Relaxed structures: amorphous Si93Zr7 oxynitride with 19% N

A learned potential made each cell by melting and quenching, and DFT then relaxed it at 0 K.

A cell of the glass, with its volume free (N12O52Si33Zr2), relaxed in r2SCAN+rVV10:
99
Lattice="11.2273 0 0 0 11.2273 0 0 0 11.2273" pbc="T T T"
O 4.96 5.858 0.105
Si 8.561 3.701 0.238
Si 9.811 8.055 0.262
O 0.947 3.148 0.39
Si 6.478 6.066 0.539
O 6.096 8.975 0.734
O 9.295 0.472 0.893
O 11.195 8.645 0.856
N 7.663 4.911 0.961
O 5.419 1.755 1.144
O 2.801 7.032 1.219
O 0.131 5.492 1.275
N 9.732 3.149 1.437
Si 0.131 3.902 1.573
O 9.286 7.185 1.58
Si 9.572 1.546 2.046
Si 8.229 6.046 2.14
N 6.685 6.769 2.097
Zr 0.63 7.285 2.158
Si 6.147 8.353 2.27
O 11.08 1.186 2.525
Si 4.899 1.898 2.654
O 3.716 3.002 2.756
Si 3.379 7.239 2.842
O 4.634 8.279 2.843
N 1.127 3.842 3.021
O 4.344 0.426 3.135
O 8.487 1.298 3.248
Si 2.836 4.244 3.315
O 2.068 8.07 3.299
O 7.204 9.066 3.265
O 8.883 5.352 3.436
N 3.523 5.69 3.373
O 6.116 2.334 3.636
O 1.853 0.185 3.925
O 10.913 6.972 3.875
Si 0.369 0.778 3.974
Si 3.376 0.269 4.427
Si 7.313 1.521 4.379
Si 9.955 5.904 4.54
Si 0.679 3.618 4.631
O 10.595 10.895 4.568
O 0.253 2.097 4.934
N 6.729 0.078 5.096
Zr 7.821 9.501 5.085
O 3.595 1.709 5.177
O 2.335 3.878 5.152
O 10.793 4.637 5.186
O 7.976 2.435 5.545
O 9.056 6.59 5.682
N 3.776 10.398 5.679
O 9.593 9.118 5.992
Si 10.675 10.294 6.082
Si 3.065 2.765 6.234
Si 5.508 10.653 6.163
O 1.025 10.16 6.447
N 6.337 9.153 6.451
O 7.977 4.623 6.928
O 1.732 2.387 7.049
Si 8.077 3.039 7.033
Si 2.559 10.212 6.97
O 10.01 0.142 7.071
Si 8.642 6.06 7.147
O 4.308 2.991 7.265
N 5.344 0.337 7.582
O 7.58 7.1 7.724
O 2.805 8.796 7.723
O 9.378 2.505 7.833
Si 6.471 8.246 7.876
O 6.822 2.651 7.964
Si 5.393 1.989 8.054
O 9.935 5.863 8.07
N 2.726 0.215 8.263
O 5.047 7.573 8.269
Si 9.968 1.091 8.356
Si 1.742 1.595 8.483
O 0.232 1.282 8.925
Si 3.798 8.365 8.918
Si 4.327 0.046 8.974
O 6.827 9.172 9.177
O 9.114 0.369 9.502
O 2.304 2.707 9.505
O 0.563 4.837 9.539
Si 10.312 5.513 9.601
O 4.287 9.781 9.627
N 5.019 1.501 9.708
O 3.13 7.345 9.953
O 9.349 4.344 10.195
O 10.147 6.947 10.342
Si 1.606 3.892 10.352
O 7.129 7.03 10.606
Si 7.103 8.659 10.696
O 7.464 2.601 10.92
O 2.758 4.87 10.865
Si 8.582 10.974 10.892
O 6.984 0.091 10.967
Si 6.208 1.53 10.98
N 8.685 9.26 11.03
Si 3.417 6.286 11.139

A cell of the glass, with its volume free (N12O52Si32Zr3), relaxed in r2SCAN+rVV10:
99
Lattice="11.1957 0 0 0 11.1957 0 0 0 11.1957" pbc="T T T"
O 1.204 1.895 0.053
O 8.379 2.89 0.128
Si 1.183 3.475 0.641
Si 7.959 10.428 0.576
N 2.312 4.609 0.708
O 6.017 5.195 0.657
O 2.235 10.743 0.835
N 10.765 3.723 0.872
Si 9.735 5.116 1.222
N 4.077 6.94 1.239
Si 1.435 0.847 1.346
O 6.621 10.927 1.392
O 8.986 9.665 1.567
Si 8.152 2.864 1.738
Si 2.852 5.786 1.694
Si 5.336 5.969 1.901
O 0.056 0.382 2.045
O 10.338 6.386 1.987
O 6.714 2.248 2.168
N 8.417 4.503 2.199
O 2.202 1.935 2.292
Si 6.095 0.777 2.548
O 9.259 2.006 2.554
O 4.502 0.985 2.736
O 4.106 5.038 2.769
O 1.912 6.513 2.776
N 6.441 6.413 3.084
Si 10.234 0.928 3.21
Si 9.051 9.418 3.154
Si 3.275 1.677 3.572
Si 7.731 5.259 3.562
Si 10.167 6.801 3.552
O 10.242 8.409 3.575
O 7.611 8.812 3.576
N 9.251 10.916 3.895
O 6.572 0.194 3.977
Si 6.465 7.845 4.118
O 8.784 6.309 4.167
O 2.454 0.57 4.448
O 11.174 1.492 4.413
Si 3.849 4.555 4.425
Si 1.583 6.46 4.36
O 5.089 8.721 4.422
O 0.041 6.05 4.482
N 3.541 2.956 4.606
O 7.443 4.136 4.707
Si 7.921 0.15 4.876
O 2.491 5.298 5.015
O 1.752 7.903 4.99
O 4.987 5.373 5.204
Si 1.06 0.63 5.275
O 8.078 1.641 5.406
O 0.603 10.296 5.521
O 6.792 7.224 5.586
Si 7.907 3.141 5.934
Si 4.505 9.082 5.952
Si 1.549 9.083 6.07
O 3.041 9.705 6.134
O 7.854 10.245 6.068
Si 5.545 6.456 6.286
O 9.384 3.441 6.498
O 1.193 1.398 6.725
O 4.468 7.606 6.676
O 5.393 10.211 6.713
Zr 2.27 3.294 7.023
O 6.746 3.138 7.068
O 0.541 4.299 7.229
Si 6.873 10.132 7.361
O 4.159 3.8 7.472
O 6.065 5.618 7.519
O 0.946 8.572 7.46
Si 10.219 4.009 7.774
Si 5.691 4.069 7.867
O 6.861 8.707 8.148
O 9.263 5.269 8.174
O 7.373 0.091 8.405
O 2.058 2.57 8.771
N 10.137 10.924 8.798
Zr 0.589 1.214 8.851
Zr 10.976 9.045 9.013
N 10.332 2.915 9.149
O 9.7 7.58 9.167
O 6.002 4.105 9.474
Si 8.925 6.202 9.465
O 1.648 10.752 9.459
Si 8.591 10.945 9.477
Si 6.967 8.317 9.743
N 7.293 6.629 9.822
O 4.595 6.363 9.918
Si 6.003 5.545 10.228
N 7.99 9.513 10.333
O 3.13 8.695 10.502
Si 9.714 3.517 10.598
N 9.431 5.238 10.748
O 5.665 8.522 10.734
Si 1.946 9.77 10.746
O 0.592 8.901 10.838
Si 4.299 7.664 10.875
O 8.621 0.506 10.957

A cell of the glass, with its volume free (N12O52Si33Zr2), relaxed in r2SCAN+rVV10:
99
Lattice="10.9434 0 0 0 10.9434 0 0 0 10.9434" pbc="T T T"
O 1.041 10.573 0.245
Si 4.855 0.57 0.303
O 5.558 3.722 0.347
O 4.489 8.311 0.271
N 2.826 3.993 0.415
O 8.668 5.23 0.529
O 9.642 9.601 0.665
O 2.842 6.517 0.871
O 9.807 1.105 0.973
Si 1.295 3.518 1.012
Si 10.698 10.69 1.228
Si 4.225 3.406 1.253
N 0.22 4.815 1.31
Si 8.507 2.007 1.388
N 4.471 1.721 1.525
O 5.62 10.551 1.507
Si 3.731 7.593 1.621
O 8.124 7.991 1.733
Si 9.499 4.773 1.846
O 0.705 7.62 2.144
O 7.209 1.405 2.185
Zr 6.325 8.512 2.282
O 2.898 8.813 2.334
Si 5.681 0.997 2.532
O 1.687 2.925 2.487
N 9.015 3.252 2.484
Si 0.481 6.065 2.486
N 4.96 6.946 2.53
O 3.996 4.042 2.761
N 0.393 10.228 2.809
N 9.757 6.054 2.998
Si 1.392 8.828 2.976
Si 8.686 7.424 3.195
O 1.779 5.536 3.326
O 9.508 0.856 3.388
Si 2.491 4.057 3.398
Si 9.486 2.415 3.926
N 7.183 7.129 3.859
O 9.385 8.803 3.868
O 5.668 9.382 3.945
Si 5.714 6.356 3.977
Si 10.017 10.315 3.969
O 5.391 0.908 4.112
O 10.87 3.059 4.433
O 5.853 4.736 4.506
O 1.45 8.438 4.573
O 7.628 10.817 4.918
O 2.362 3.71 4.965
Si 6.048 10.547 4.96
O 8.649 2.227 5.323
O 4.732 6.619 5.333
O 9.992 10.777 5.555
Si 0.957 3.267 5.652
Si 8.626 0.689 5.893
Si 5.219 5.181 5.968
Si 1.719 8.727 6.14
O 1.326 1.877 6.368
O 1.25 10.227 6.448
O 3.321 8.727 6.517
N 5.769 10.286 6.605
O 0.279 4.349 6.676
O 4.197 4.242 6.851
O 6.406 5.438 7.02
Si 1.855 0.586 7.145
O 3.459 0.346 7.168
O 0.91 7.796 7.225
Si 4.265 9.87 7.165
O 8.161 0.682 7.441
O 8.637 4.13 7.381
O 2.645 6.137 7.553
Si 10.156 4.118 7.906
Si 3.242 4.697 8.074
Si 7.297 4.701 8.101
O 10.606 2.694 8.518
Si 1.807 7.227 8.48
Zr 6.769 10.764 8.504
O 2.236 3.452 8.563
O 4.787 9.416 8.732
N 1.423 0.714 8.789
O 6.555 3.453 8.828
O 10.18 5.175 9.142
Si 1.102 2.357 9.195
O 7.657 5.823 9.204
O 10.556 9.608 9.181
N 2.234 8.791 9.34
O 3.977 5.27 9.446
O 7.901 9.531 9.546
Si 1.078 10.17 9.609
O 1.553 6.205 9.75
N 5.866 1.148 10.008
Si 9.032 5.92 10.044
Si 3.757 9.19 10.021
Si 9.343 9.039 10.128
O 9.488 7.442 10.162
Si 6.459 2.76 10.284
Si 2.808 5.497 10.577
O 3.623 10.673 10.655
O 0.839 2.499 10.791
O 7.955 2.612 10.927

A cell of the glass, with its volume free (N12O50Si31Zr3), relaxed in r2SCAN+rVV10:
96
Lattice="11.1867 0 0 0 11.1867 0 0 0 11.1867" pbc="T T T"
O 4.881 3.635 0.045
O 9.091 3.042 0.157
N 10.032 5.701 0.153
N 1.345 7.088 0.234
O 10.354 8.04 0.659
Si 10.426 2.383 0.936
O 2.616 3.188 1.005
Si 0.957 0.047 1.179
N 10.496 0.647 1.228
Si 6.243 0.552 1.297
Si 3.993 4.044 1.329
N 3.511 5.704 1.328
O 0.949 9.654 1.444
Si 0.856 8.068 1.522
Si 9.602 6.7 1.6
N 7.507 10.603 1.674
O 6.835 4.827 1.82
O 4.743 0.21 1.863
O 6.679 2.018 1.858
N 8.025 7.435 1.877
O 2.054 0.737 2.165
Si 9.128 11.166 2.221
O 10.559 3.085 2.387
Si 7.728 9.043 2.506
Si 6.434 3.428 2.602
O 2.24 7.866 2.585
O 4.787 3.634 2.697
O 9.2 5.493 2.744
Si 7.609 5.948 2.7
O 10.952 7.415 2.736
Si 3.235 6.488 2.809
Si 3.488 0.366 2.894
N 9.33 9.63 2.959
O 8.871 1.138 3.308
O 4.605 7.105 3.347
O 3.23 10.089 3.512
O 2.35 5.47 3.687
O 6.594 8.793 3.691
Si 10.461 8.711 3.759
O 7.427 3.421 3.882
Zr 9.407 2.871 3.957
Si 2.23 8.967 4.031
O 3.908 1.354 4.1
O 6.918 6.24 4.122
O 0.657 9.474 4.05
Si 5.85 7.461 4.325
O 9.735 7.948 4.968
O 10.704 1.927 5.221
O 1.516 3.628 5.333
Si 2.212 5.083 5.259
N 2.697 8.091 5.268
O 3.718 5.235 5.837
Zr 4.664 1.544 5.928
O 5.41 7.393 5.869
O 1.249 6.032 6.147
Si 0.274 2.981 6.155
O 5.235 10.776 6.219
O 5.837 3.066 6.279
O 10.267 4.086 6.32
Si 10.041 7.807 6.531
Si 1.898 7.512 6.575
Si 4.456 6.38 6.763
O 3.153 2.244 6.94
N 0.454 8.317 7.036
O 7.875 4.443 7.096
O 9.519 6.399 7.063
Si 6.35 4.086 7.434
Si 9.37 4.859 7.431
O 5.483 5.448 7.628
O 9.364 8.934 7.551
O 0.712 2.52 7.662
N 3.22 7.183 7.691
Si 5.05 10.51 7.792
Si 2.141 1.908 8.115
O 2.055 0.308 8.308
O 4.917 0.854 8.299
Si 10.776 8.889 8.39
N 4.941 9.216 8.699
O 6.362 3.282 8.84
O 9.785 4.464 8.961
Si 3.651 8.227 8.995
O 11.15 10.19 9.24
O 10.726 7.532 9.291
O 2.314 9.137 9.425
Si 1.537 10.537 9.5
O 2.7 2.525 9.566
Zr 5.163 2.207 9.883
O 2.257 4.96 10.224
O 3.833 7.219 10.284
Si 10.012 4.166 10.545
Si 10.97 6.977 10.727
Si 1.906 3.451 10.751
O 1.604 0.205 10.87
O 6.061 0.802 10.889
N 0.249 3.167 10.902
Si 2.803 6.265 11.062

A cell of the glass, with its volume free (N12O52Si33Zr2), relaxed in r2SCAN+rVV10:
99
Lattice="10.8075 0 0 0 10.8075 0 0 0 10.8075" pbc="T T T"
O 1.943 9.309 0.317
O 1.28 3.331 0.438
Zr 2.756 7.58 0.396
O 9.772 7.944 0.361
N 0.884 6.19 0.527
N 8.813 5.277 0.587
N 7.192 7.795 0.629
Si 1.839 4.835 0.701
N 3.174 0.936 0.753
N 6.065 1.06 0.818
O 8.436 10.263 0.814
O 5.961 5.395 0.862
O 0.496 0.525 0.952
O 8.925 2.07 1.113
Si 7.378 6.173 1.107
Si 8.567 8.703 1.136
O 4.538 3.122 1.325
Si 1.9 10.625 1.266
Si 8.793 3.777 1.524
Si 4.548 1.503 1.572
Si 7.415 1.653 1.736
Si 5.707 4.111 1.834
N 7.195 3.349 2
O 2.514 4.905 2.195
O 3.592 7.705 2.15
O 9.865 3.979 2.718
O 7.6 6.257 2.737
O 8.93 8.517 2.712
O 5.848 9.374 2.66
O 1.864 10.012 2.808
O 7.362 0.759 3.093
N 4.635 1.045 3.211
Si 4.682 8.326 3.162
O 5.214 4.514 3.285
Si 5.996 10.777 3.52
Si 8.55 7.249 3.616
Si 2.469 4.569 3.799
O 2.925 3.033 3.981
O 5.332 7.104 3.955
Si 10.135 4.728 4.139
O 9.78 6.308 4.092
O 3.921 9.324 4.168
O 0.942 4.665 4.345
Si 2.417 9.849 4.346
Si 3.59 1.671 4.45
Si 5.119 5.581 4.455
O 3.483 5.459 4.746
O 10.364 1.422 4.804
N 2.283 0.647 4.936
O 7.819 7.853 4.92
O 6.057 10.479 5.101
N 9.109 3.904 5.344
N 6.481 5.354 5.481
O 2.079 8.846 5.63
Si 0.879 1.113 5.773
O 4.507 1.708 5.794
Si 9.8 2.469 5.931
Si 7.157 6.882 6.019
Si 5.21 0.323 6.32
Si 7.785 4.564 6.291
N 0.635 2.691 6.571
O 5.847 7.578 6.629
O 0.337 10.671 6.653
O 0.226 5.491 6.905
N 8.374 6.086 6.938
O 4.106 10.103 6.936
O 8.871 1.648 6.997
Si 2.935 8.958 7.062
O 10.328 8.092 7.207
O 6.351 0.836 7.31
O 7.206 3.463 7.37
Si 1.074 4.165 7.358
O 2.675 4.449 7.533
Si 9.929 6.538 7.556
O 3.626 7.633 7.728
Si 7.473 1.898 7.76
Si 0.204 9.486 7.753
Si 5.102 6.981 7.95
O 1.773 9.22 8.167
O 4.829 5.425 8.35
O 0.722 4.083 8.941
Si 3.577 4.563 8.903
O 6.268 7.357 9.001
O 10.194 10.022 9.025
O 9.949 6.354 9.154
O 1.838 1.577 9.303
O 4.622 0.738 9.359
O 7.394 1.488 9.365
O 3.877 3.088 9.493
O 10.096 2.176 9.66
Si 0.759 2.737 9.8
O 6.501 9.83 9.778
Si 3.349 1.585 9.915
Si 6.127 0.571 9.992
O 3.021 5.309 10.32
Si 6.088 8.338 10.256
Zr 9.804 0.426 10.523
O 4.503 8.214 10.53
Si 10.118 6.386 10.766

A cell of the glass, with its volume free (N12O52Si32Zr3), relaxed in r2SCAN+rVV10:
99
Lattice="11.4153 0 0 0 11.4153 0 0 0 11.4153" pbc="T T T"
Si 8.835 9.904 0.214
Si 9.043 4.452 0.316
N 8.558 6.046 0.291
O 0.814 8.412 0.638
O 0.781 0.567 0.74
N 7.734 3.267 0.719
N 10.096 10.842 0.837
O 5.071 0.073 0.891
Zr 3.022 0.16 0.914
O 7.485 10.189 1.069
O 10.195 4.253 1.412
O 7.049 7.717 1.595
Si 8.042 6.507 1.848
O 4.73 6.748 1.811
Si 6.096 10.659 1.805
O 3.207 4.56 1.884
Si 1.878 8.437 1.857
Si 11.047 0.271 2.072
O 10.398 1.753 2.096
O 3.093 1.604 2.173
O 5.259 9.361 2.303
N 2.361 9.997 2.272
Si 7.278 3.566 2.405
O 7.302 5.209 2.499
N 2.189 7.021 2.502
Si 5.694 7.836 2.483
Si 3.475 6.024 2.581
Si 10.179 3.204 2.682
O 5.834 3.057 2.822
O 9.1 7.047 2.961
Zr 3.806 3.18 3.087
O 6.489 0.044 3.18
O 8.626 3.144 3.239
N 0.17 11.167 3.497
O 11.387 3.733 3.631
Si 1.552 10.35 3.835
O 4.151 5.485 4.045
O 5.987 7.498 4.04
O 1.287 8.827 4.432
Si 9.293 6.863 4.552
Si 6.329 0.121 4.779
O 2.666 3.071 4.767
O 0.826 6.214 4.831
Si 11.406 4.807 4.854
N 9.799 5.281 4.962
O 10.299 7.989 5.09
O 2.466 10.968 5.074
O 6.252 1.69 5.209
Zr 5.748 5.99 5.3
Si 0.493 7.761 5.293
O 5.007 10.807 5.391
O 7.64 10.839 5.469
N 7.075 4.293 5.588
O 7.979 6.639 5.564
Si 8.497 5.037 6.004
Si 6.182 3.001 6.145
Si 3.267 2.908 6.234
O 4.703 3.747 6.16
O 0.395 4.06 6.209
Si 3.62 11.226 6.169
O 3.721 1.395 6.522
O 0.796 7.992 6.875
Si 7.743 10.501 7.042
O 5.945 6.765 7.156
O 7.634 8.923 7.34
O 2.418 3.373 7.542
O 8.992 4.61 7.493
Si 1.109 4.318 7.625
O 6.438 2.546 7.679
O 9.039 11.249 7.74
N 3.48 10.628 7.8
O 6.499 11.27 7.771
O 1.618 5.804 7.951
Si 6.643 7.871 8.124
Si 1.432 7.38 8.225
O 2.912 7.964 8.497
Si 6.277 1.221 8.583
O 11.348 4.012 8.705
O 5.413 8.725 8.704
Si 3.892 9.209 8.722
Si 9.862 4.632 8.86
Si 3.581 0.109 9.341
Si 8.953 0.268 9.3
O 4.871 1.125 9.324
O 9.843 6.163 9.389
O 7.512 7.312 9.403
O 0.529 7.663 9.533
N 7.643 1.392 9.643
O 10.325 0.901 9.934
N 9.148 3.768 10.15
O 3.757 10.041 10.144
O 8.45 10.411 10.118
O 0.281 10.123 10.157
Si 8.835 7.054 10.328
O 2.563 0.807 10.354
Si 8.014 2.643 10.626
Si 11.363 8.607 10.708
N 9.647 8.408 11.025
Si 11.173 11.389 11.015
